Relaxed surfaces of La3Mg4Si4 (Immm)

Miller indices refer to the conventional cell with roughly a = 15.4 Å, b = 7.4 Å, c = 4.5 Å. A slab's termination, or an adsorbate's site, needn't be the most stable one. Unless it was free, the lattice is the bulk crystal's, which may come from another functional.

A (121) slab (12 La, 16 Mg and 16 Si atoms, net moment 1.1 μB), relaxed in r2SCAN:
44
Lattice="8.697 0 0 -3.2436 10.2926 0 0 0 25.6137" pbc="T T F"
Mg -0.735 3.89 7.677
Mg 1.506 8.534 8.026
La 7.011 0.736 8.341
Si -0.149 6.39 8.315
Si 4.104 7.933 8.404
Mg 3.707 1.397 8.468
La 2.613 5.166 8.748
Mg 5.958 6.085 8.789
Si 1.02 2.093 8.968
La -1.739 9.249 8.983
Si 5.409 3.452 9.205
Mg 0.514 7.344 10.701
Si 1.048 9.968 10.778
Si 0.025 0.993 10.939
La -0.448 4.22 10.967
Mg 6.068 1.757 11.255
Mg 4.988 4.941 11.526
La 3.873 8.493 11.469
La 2.748 2.497 11.582
Si 2.308 5.637 11.91
Si -1.97 7.002 12.013
Mg -1.302 9.689 12.213
Mg 4.823 0.344 13.401
Si 5.491 3.031 13.601
Si 1.212 4.396 13.703
La 0.772 7.536 14.032
La -0.353 1.54 14.145
Mg -1.467 5.092 14.088
Mg -2.548 8.276 14.359
La 3.968 5.813 14.647
Si 3.495 9.04 14.674
Si 2.472 0.065 14.835
Mg 3.007 2.689 14.912
Si -1.889 6.581 16.408
La 5.26 0.784 16.631
Si 2.501 7.94 16.646
Mg 6.259 3.948 16.824
La 0.908 4.867 16.866
Mg -0.186 8.636 17.145
Si -0.584 2.1 17.21
Si 3.669 3.643 17.298
La 5.206 9.297 17.272
Mg 2.014 1.499 17.588
Mg 4.255 6.143 17.937

A (110) slab (6 La, 8 Mg and 8 Si atoms, net moment 2.9 μB), relaxed in r2SCAN:
22
Lattice="4.5178 0 0 2.2589 8.3985 0 0 0 27.274" pbc="T T F"
La 2.259 3.696 7.649
Mg 4.518 8.344 7.797
Si 4.518 5.677 8.299
Si 4.518 1.41 8.821
Mg 4.518 3.796 10.139
La 2.259 6.797 10.247
Mg 2.259 1.388 10.413
Si 2.259 3.872 11.804
Si 4.518 7.885 12.507
Mg 4.518 5.117 12.715
La 4.518 1.654 12.866
La 2.259 6.744 14.408
Mg 2.259 3.281 14.559
Si 2.259 0.514 14.767
Si 4.518 4.527 15.47
Mg 4.518 7.01 16.861
La 4.518 1.602 17.027
Mg 2.259 4.603 17.135
Si 2.259 6.989 18.453
Si 2.259 2.721 18.975
Mg 2.259 0.055 19.477
La 4.518 4.703 19.625

A (100) slab (6 La, 8 Mg and 8 Si atoms, net moment 1.4 μB), relaxed in r2SCAN with the first 10 atoms held:
22
Lattice="4.5178 0 0 0 7.3509 0 0 0 30.0132" pbc="T T F"
Si 2.259 1.253 12.83
La 0 3.675 12.83
Si 2.259 6.098 12.83
La 0 0 14.642
Mg 2.259 2.248 15.372
Mg 2.259 5.102 15.372
Si 0 3.675 16.088
Si 2.259 0 17.125
Mg 0 1.427 17.841
Mg 0 5.924 17.841
Mg 0 1.534 8.028
Mg 0 5.817 8.028
Si 2.259 0 8.555
Si 0 3.675 9.648
Mg 2.259 2.237 10.209
Mg 2.259 5.114 10.209
La 0 0 11.057
La 2.259 3.675 18.521
La 2.259 0 20.319
Si 0 2.416 20.403
Si 0 4.935 20.403
La 2.259 3.675 22.031

A (010) slab (9 La, 12 Mg and 12 Si atoms, net moment 0.7 μB), relaxed in r2SCAN with the first 14 atoms held:
33
Lattice="4.5178 0 0 0 15.1032 0 0 0 26.492" pbc="T T F"
Si 0 7.552 11.321
Mg 2.259 2.541 11.495
Mg 2.259 12.562 11.495
Mg 0 5.01 12.317
Mg 0 10.093 12.317
Si 2.259 0 12.491
La 0 1.811 13.744
Si 2.259 4.294 13.744
La 2.259 7.552 13.744
Si 2.259 10.809 13.744
La 0 13.292 13.744
Si 2.259 0 14.997
Mg 0 5.01 15.171
Mg 0 10.093 15.171
Mg 0 4.859 7.783
Mg 0 10.245 7.783
Mg 2.259 2.56 8.494
Mg 2.259 12.543 8.494
Si 0 7.552 8.883
La 2.259 5.738 10.043
La 2.259 9.365 10.043
Si 0 3.24 10.133
Si 0 11.863 10.133
La 0 0 10.212
Mg 2.259 2.577 16.087
Si 0 7.552 16.111
Mg 2.259 12.526 16.087
La 0 0 17.123
Si 0 3.208 17.182
Si 0 11.896 17.182
La 2.259 5.594 17.714
La 2.259 9.51 17.714
Si 0 7.552 18.485
